Relaxed surfaces of AgInSnS4 (Imma)

Miller indices refer to the conventional cell with roughly a = 7.6 Å, b = 7.6 Å, c = 10.8 Å. A slab's termination, or an adsorbate's site, needn't be the most stable one. Unless it was free, the lattice is the bulk crystal's, which may come from another functional.

A (103) slab (16 Ag, 16 In, 64 S and 16 Sn atoms), relaxed in r2SCAN+rVV10:
112
Lattice="13.1943 0 0 -4.3968 14.5849 0 0 0 27.3993" pbc="T T F"
Sn -0.286 13.696 7.042
S 8.38 0.52 7.627
S -0.018 7.919 7.626
S 6.349 7.943 7.597
S 1.967 0.332 7.818
S -1.425 11.586 7.904
S 7.685 4.345 8.149
S 11.899 4.051 8.153
S 5.463 11.584 8.164
Ag 8.332 8.52 8.803
Ag 10.378 0.945 8.889
In 6.783 1.962 8.917
In 5.66 5.882 8.862
In 4.555 9.182 8.892
In 3.406 13 8.928
Sn -0.928 6.337 8.985
S 3.398 6.934 9.077
Sn -3.081 12.917 9.092
Ag -0.022 9.853 9.244
S 1.112 14.231 9.232
Ag 2.694 1.853 9.588
S 4.653 3.328 9.576
S 2.384 10.642 9.607
S 8.784 10.762 9.721
S 7.794 14.091 9.704
S 10.927 3.256 9.778
S 9.942 6.909 9.77
Sn 8.768 4.679 10.396
Sn 6.586 11.924 10.403
S 7.691 2.446 11.261
S 6.647 5.85 11.26
S -0.07 6.004 11.276
Ag 2.504 6.717 11.328
S 5.452 9.729 11.261
S 4.423 13.118 11.278
S 1.088 2.293 11.445
S -2.32 13.222 11.409
Ag 0.108 13.945 11.443
S -1.177 9.599 11.472
Sn 5.467 3.62 11.975
Sn 3.246 10.888 12.003
In 13.151 0.013 12.139
In -1.001 3.714 12.134
In -2.202 7.308 12.217
In 9.848 10.914 12.159
Ag 8.902 0.67 12.578
Ag 6.622 7.974 12.605
S 9.986 4.971 12.665
S 7.715 12.283 12.704
S 3.352 4.841 12.822
S 4.397 1.448 12.867
S 2.133 8.708 12.881
S 1.155 12.131 12.875
S 11.201 1.448 13.004
S 8.956 8.662 13.064
Sn 2.224 2.633 13.699
Sn -0.022 9.964 13.701
S 6.441 3.935 14.335
S 4.195 11.148 14.396
S 1.047 0.466 14.525
S 0.069 3.889 14.518
S -2.195 11.149 14.532
S -1.15 7.756 14.577
S 7.682 0.314 14.695
S 5.411 7.625 14.734
Ag 8.775 4.623 14.794
Ag 6.494 11.927 14.822
In 5.549 1.683 15.241
In 4.404 5.288 15.182
In 3.203 8.882 15.265
In 2.246 12.584 15.261
Sn 12.15 1.709 15.397
Sn 9.93 8.976 15.425
S 3.379 2.998 15.927
S 1.114 10.304 15.955
Ag -2.303 13.237 15.957
S 0.125 13.959 15.991
S 9.944 2.868 16.138
Ag -0.302 5.88 16.071
S 2.272 6.592 16.123
S 8.749 6.747 16.14
S 7.705 10.151 16.139
S 6.577 14.064 16.121
Sn 8.81 0.673 16.996
Sn 6.629 7.917 17.003
S 5.454 5.688 17.629
S 4.469 9.341 17.622
S 6.612 1.835 17.679
S 3.205 13.091 17.695
S -0.182 1.954 17.793
S -2.451 9.268 17.823
Ag -0.492 10.744 17.811
Ag 2.224 2.744 18.155
S -3.307 12.951 18.168
S -1.196 5.663 18.322
Sn 0.886 14.264 18.307
Sn 3.13 6.259 18.414
In 10.841 3.415 18.507
In 9.736 6.715 18.537
In 8.613 10.635 18.483
Ag 5.018 11.651 18.51
In 7.593 14.181 18.471
Ag 7.065 4.077 18.596
S 9.934 1.013 19.236
S 7.712 8.251 19.25
S 3.498 8.546 19.246
S 3.627 1.01 19.495
S 0.235 12.264 19.582
S 2.22 4.678 19.774
S 9.048 4.654 19.802
S 7.016 12.076 19.772
Sn -1.909 13.486 20.358

A (103) slab (8 Ag, 8 In, 32 S and 8 Sn atoms), relaxed in r2SCAN+rVV10 with the first 23 atoms held:
56
Lattice="7.6166 0 0 3.8083 12.6328 0 0 0 26.6641" pbc="T T F"
S 1.904 1.543 11.185
S 3.943 8.019 11.221
S 7.482 8.019 11.221
S 5.712 1.668 11.45
Ag 1.904 3.985 11.597
In 0 0 12.075
In 3.808 0 12.075
Sn 5.712 6.316 12.075
Ag 9.521 8.647 12.553
S 5.712 10.965 12.7
S 3.943 4.614 12.928
S 7.482 4.614 12.928
S 9.521 11.09 12.964
Sn 5.712 2.872 13.7
S 5.712 7.287 14.435
S 3.943 1.131 14.471
S 7.482 1.131 14.471
S 9.521 7.412 14.7
Ag 5.712 9.729 14.846
In 3.808 5.744 15.325
In 7.617 5.744 15.325
Sn 9.521 12.06 15.325
Ag 1.904 1.759 15.803
Sn 1.904 3.722 7.111
S 9.521 8.144 7.671
S 3.664 1.984 7.778
S 7.761 1.984 7.778
S 5.712 8.544 8.135
Ag 9.521 10.282 8.833
Sn 1.904 0.697 8.902
In 3.75 6.967 8.912
In 7.674 6.967 8.912
Ag 5.712 2.788 9.178
S 1.904 5.125 9.348
S 5.712 5.325 9.607
S 3.953 11.48 9.63
S 7.472 11.48 9.63
Sn 5.712 9.765 10.37
S 5.712 4.063 15.966
S 1.904 4.155 15.984
S 3.657 10.334 16.097
S 7.768 10.334 16.097
Sn 9.521 8.588 17.03
S 5.712 0.458 17.717
S 3.64 6.818 17.754
S 7.785 6.818 17.754
S 1.904 0.638 18.051
Ag 5.712 3.07 18.334
Sn 1.904 4.819 18.355
Ag 5.712 8.028 18.447
In 3.905 11.463 18.396
In 7.52 11.463 18.396
S 9.521 9.897 19.19
S 3.585 3.41 19.391
S 7.84 3.41 19.391
S 5.712 10.165 19.582

A (103) slab (8 Ag, 8 In, 32 S and 8 Sn atoms), relaxed in r2SCAN+rVV10 with the first 23 atoms held:
56
Lattice="7.6166 0 0 3.8083 12.6328 0 0 0 26.6641" pbc="T T F"
S 1.904 1.543 11.185
S 3.943 8.019 11.221
S 7.482 8.019 11.221
S 5.712 1.668 11.45
Ag 1.904 3.985 11.597
In 0 0 12.075
In 3.808 0 12.075
Sn 5.712 6.316 12.075
Ag 9.521 8.647 12.553
S 5.712 10.965 12.7
S 3.943 4.614 12.928
S 7.482 4.614 12.928
S 9.521 11.09 12.964
Sn 5.712 2.872 13.7
S 5.712 7.287 14.435
S 3.943 1.131 14.471
S 7.482 1.131 14.471
S 9.521 7.412 14.7
Ag 5.712 9.729 14.846
In 3.808 5.744 15.325
In 7.617 5.744 15.325
Sn 9.521 12.06 15.325
Ag 1.904 1.759 15.803
Sn 1.904 3.72 7.124
S 9.521 8.142 7.67
S 3.665 1.984 7.783
S 7.76 1.984 7.783
S 5.712 8.547 8.134
Ag 9.521 10.281 8.832
Sn 1.904 0.691 8.905
In 3.753 6.971 8.912
In 7.672 6.971 8.912
Ag 5.712 2.789 9.183
S 1.904 5.126 9.348
S 5.712 5.325 9.603
S 3.953 11.479 9.628
S 7.472 11.479 9.628
Sn 5.712 9.765 10.373
S 5.712 4.059 15.962
S 1.904 4.16 16.026
S 3.654 10.333 16.087
S 7.771 10.333 16.087
Sn 9.521 8.603 17.02
S 5.712 0.472 17.702
S 3.638 6.844 17.744
S 7.787 6.844 17.744
S 1.904 0.604 18.037
Ag 5.712 3.084 18.357
Sn 1.904 4.85 18.395
Ag 5.712 8.025 18.443
In 3.912 11.462 18.384
In 7.513 11.462 18.384
S 9.521 9.92 19.186
S 3.624 3.58 19.515
S 7.801 3.58 19.515
S 5.712 10.152 19.584

A (110) slab (8 Ag, 8 In, 32 S and 8 Sn atoms), relaxed in r2SCAN+rVV10 with the first 26 atoms held:
56
Lattice="7.6196 0 0 0.0117 15.2393 0 0 0 25.1717" pbc="T T F"
S 2.006 1.869 11.144
S 5.548 1.866 11.148
S 2.012 9.489 11.144
S 5.554 9.486 11.148
Sn 3.81 0 11.239
In 3.813 3.81 11.239
Sn 3.816 7.62 11.239
In 3.819 11.429 11.239
S 2.077 5.754 11.331
S 5.62 5.75 11.335
S 2.083 13.373 11.331
S 5.626 13.37 11.335
Ag 7.565 1.849 12.586
Ag 7.571 9.468 12.586
S 3.852 3.978 13.841
S 3.851 7.52 13.837
S 3.858 11.597 13.841
S 3.857 15.14 13.837
In 1.909 5.715 13.932
Sn 5.719 5.715 13.932
In 1.915 13.334 13.932
Sn 5.725 13.334 13.932
S 7.587 3.909 14.028
S 7.587 7.451 14.024
S 7.593 11.529 14.028
S 7.592 15.071 14.024
S 0.057 0.276 8.107
S 7.593 7.951 8.092
S 0.325 3.736 8.301
Ag 2.177 5.569 8.305
S 0.227 11.396 8.359
S 3.877 3.589 8.496
S 3.84 11.164 8.481
S 3.79 0.098 8.649
In 5.877 1.936 8.648
S 3.601 7.613 8.634
Sn 1.915 1.861 8.678
Sn 1.864 9.539 8.683
In 5.953 9.788 8.66
Ag 0.072 13.604 9.769
Ag 7.572 6.179 9.869
Ag 4.224 1.842 15.324
Ag 4.171 9.609 15.414
In 0.023 0.018 16.539
Sn 7.572 3.746 16.492
S 5.68 5.479 16.545
In 0.304 7.982 16.484
Sn 0.055 11.451 16.493
S 5.818 13.27 16.523
S 1.593 5.781 16.691
S 1.737 13.394 16.687
S 1.937 9.814 16.802
S 1.857 2.237 16.892
Ag 3.628 4.094 16.867
S 6.03 1.854 17.092
S 6.082 9.573 17.065

A (121) slab (8 Ag, 8 In, 32 S and 8 Sn atoms), relaxed in r2SCAN+rVV10 with the first 22 atoms held:
56
Lattice="7.6196 0 0 3.8011 12.635 0 0 0 27.3897" pbc="T T F"
In 1.904 5.167 11.359
Sn 3.804 11.484 11.359
In 7.614 11.484 11.359
Ag 5.656 7.515 11.741
S 9.556 9.811 12.042
S 5.672 9.952 12.182
S 7.788 3.448 12.27
S 3.711 3.452 12.273
Sn 1.907 1.721 12.983
S 3.904 12.624 13.694
S 7.446 12.629 13.696
S 1.943 6.124 13.784
S 5.678 6.266 13.924
Ag 9.578 8.561 14.225
Sn 3.81 4.592 14.607
In 7.62 4.592 14.607
In 5.711 10.909 14.607
Ag 5.662 0.622 14.989
S 1.942 2.918 15.29
S 5.677 3.059 15.43
S 3.975 9.19 15.518
S 7.518 9.195 15.521
S 6.945 0.973 6.806
S 5.827 7.1 7.019
S 9.516 7.377 7.46
In 3.903 5.854 8.235
Ag 5.85 9.179 8.249
Sn 7.51 5.817 8.332
In 9.737 12.13 8.268
Ag 0.681 1.864 8.636
S 5.699 4.109 8.617
S 1.772 4.179 8.851
S 7.879 10.434 8.921
S 3.799 10.288 9.062
Sn 9.562 8.63 9.693
S 3.626 6.898 10.533
S 7.737 6.969 10.538
S 5.744 0.432 10.641
S 1.825 0.557 10.629
Ag 5.788 3.013 10.822
Sn 5.775 7.487 16.265
S 3.948 5.787 16.933
S 7.449 5.693 17.027
S 5.661 11.857 17.119
S 9.45 11.957 17.08
Ag 1.511 1.696 17.562
Ag 9.5 6.944 17.598
In 5.641 3.917 17.798
In 3.827 10.188 17.805
Sn 7.618 10.341 18.051
S 5.793 8.624 18.614
S 3.624 2.699 18.746
S 9.567 8.976 18.904
Sn 5.109 0.832 18.964
S 7.117 2.248 19.052
S 7.755 11.768 20.17

A (001) slab (4 Ag, 4 In, 16 S and 4 Sn atoms), relaxed in r2SCAN+rVV10 with the first 14 atoms held:
28
Lattice="7.6168 0 0 0 7.6166 0 0 0 23.7981" pbc="T T F"
Ag 0 5.712 9.736
S 3.808 0.135 11.118
S 3.808 3.673 11.118
S 0 0.135 11.208
Sn 1.904 1.904 11.163
Sn 5.713 1.904 11.163
S 0 3.673 11.208
Ag 3.808 5.712 12.59
S 1.775 1.904 13.712
S 5.842 1.904 13.712
In 0 0 13.858
In 0 3.808 13.858
S 1.775 5.712 14.004
S 5.842 5.712 14.004
Ag 0 1.904 7.975
S 2.009 5.712 8.108
S 5.608 5.712 8.108
S 2.214 1.904 8.562
S 5.403 1.904 8.562
In 3.808 4.055 8.593
In 3.808 7.37 8.593
Ag 3.808 1.904 15.312
Sn 1.949 5.712 16.44
Sn 5.667 5.712 16.44
S 0 3.983 16.616
S 0 7.442 16.616
S 3.808 4.011 16.843
S 3.808 7.414 16.843

A (211) slab (8 Ag, 8 In, 32 S and 8 Sn atoms), relaxed in r2SCAN+rVV10 with the first 19 atoms held:
56
Lattice="7.6196 0 0 3.8187 12.6348 0 0 0 27.387" pbc="T T F"
Ag 7.571 11.435 11.756
S 7.659 1.261 11.984
S 3.774 1.278 12.182
S 5.62 7.538 12.209
S 9.697 7.539 12.204
In 3.813 5.742 12.95
S 2.006 3.946 13.691
S 5.548 3.945 13.696
S 3.851 10.206 13.718
S 7.587 10.223 13.916
Ag 0.055 0.05 14.144
Sn 3.81 2.296 14.574
Sn 5.719 8.613 14.574
In 9.529 8.613 14.574
Ag 7.565 4.542 15.004
S 3.852 7.003 15.232
S 7.587 7.021 15.43
S 2.072 0.647 15.452
S 5.614 0.645 15.457
S 8.744 4.979 6.89
S 7.758 11.224 7.033
S 3.811 11.282 7.361
Ag 3.963 0.751 8.069
In 5.851 9.922 8.186
Sn 9.461 9.879 8.288
Sn 7.895 3.509 8.421
S 7.642 8.145 8.42
Ag 2.554 5.912 8.723
S 5.997 1.945 8.83
S 3.69 8.163 8.934
S 1.925 1.745 9.045
In 0.035 0.006 9.654
S 5.54 10.855 10.513
S 9.656 10.935 10.527
S 3.723 4.505 10.593
S 7.673 4.553 10.645
Ag 7.69 7.278 10.723
Sn 1.943 2.873 11.436
In 5.707 2.891 11.354
Sn 3.822 9.153 11.362
In 7.703 11.543 16.298
S 3.797 3.339 16.945
S 5.841 9.775 16.876
S 9.343 9.638 17.029
S 7.616 3.347 17.149
Ag 3.48 5.828 17.516
Sn 7.534 7.914 17.746
Ag 3.779 10.871 17.682
In 1.902 1.635 17.754
Sn 5.737 1.795 18.088
S 3.859 0.164 18.608
S 7.654 0.34 18.847
S 5.577 6.868 18.774
S 9.073 6.403 18.955
In 7.028 4.883 19.086
S 5.661 3.18 20.132
